Relaxed surfaces of Gd3YO6 (Ia-3)

Miller indices refer to the conventional cell with roughly a = 10.8 Å. A slab's termination, or an adsorbate's site, needn't be the most stable one. Unless it was free, the lattice is the bulk crystal's, which may come from another functional.

A (110) slab (24 Gd, 48 O and 8 Y atoms), relaxed in r2SCAN with the first 33 atoms held:
80
Lattice="9.3125 0 0 -3.1042 8.7799 0 0 0 29.2485" pbc="T T F"
O 6.927 6.266 11.728
Y 1.552 2.195 11.809
Y 4.656 6.585 11.809
O 2.386 6.904 11.89
O 8.594 1.965 12.045
O 2.224 0.025 12.126
Gd -1.352 4.248 12.054
Gd 1.752 5.346 13.465
O 5.329 7.945 13.53
O 5.329 0.811 13.572
O 4.116 5.272 13.611
Gd 4.456 3.009 13.71
Gd -1.752 7.399 13.71
O 2.092 3.099 13.847
O 6.703 3.443 13.809
O -0.494 5.477 13.889
Gd 7.56 1.239 13.955
O -0.718 8.69 15.294
O 2.092 6.563 15.375
Gd 4.456 6.726 15.365
O -0.494 2.356 15.53
Y 4.656 0 15.611
Y -1.552 4.39 15.611
O 6.703 6.424 15.692
O 4.116 2.217 15.847
O 6.927 0.09 15.928
Gd 1.752 2.053 15.856
O 6.703 3.303 17.332
Gd -1.352 7.541 17.266
O -0.494 5.337 17.413
O 4.116 5.681 17.374
Gd 7.961 1.381 17.512
Gd 1.752 5.771 17.512
O 8.361 2.163 7.839
O 5.548 4.321 7.771
Gd 1.252 2.377 7.925
O 2.779 7.014 8.002
O 3.464 1.845 8.05
Y 7.696 4.348 8.168
Y 1.526 8.743 8.205
Gd 4.898 6.366 8.303
O 0.728 4.382 8.4
O -2.091 6.512 8.363
Gd 4.771 3.121 9.5
O 0.5 7.688 9.734
O 5.665 0.943 9.787
O 0.988 1.313 9.787
Gd 1.773 5.768 9.817
Gd 7.936 1.351 9.9
O 4 5.229 10.034
O 5.21 7.888 10.041
O 7.039 3.532 10.075
Gd -1.779 7.788 10.135
O 0.887 4.38 11.479
Gd 4.437 0.145 11.611
O 3.818 2.425 11.555
O 2.105 3.518 17.597
O 0.874 0.843 17.676
Gd 4.439 3.442 17.718
O 0.895 7.995 17.679
O 6.907 6.776 19.133
O 4.022 8.719 19.128
Gd 7.569 4.494 19.164
O 3.812 1.913 19.367
Y 1.501 2.21 19.492
O -0.741 2.495 19.481
Y 4.652 6.563 19.453
O 2.365 6.335 19.657
O 5.32 4.388 19.776
Gd 1.735 8.652 19.76
O 0.95 0.729 20.961
Gd 7.977 0.829 20.993
O 2.294 3.63 21.143
O -0.799 5.217 21.069
Gd 4.422 2.992 21.157
Gd -1.783 7.386 21.179
O 0.495 7.7 21.315
O 5.822 1.339 21.364
Gd 1.252 5.603 21.396
O 5.249 7.422 21.409
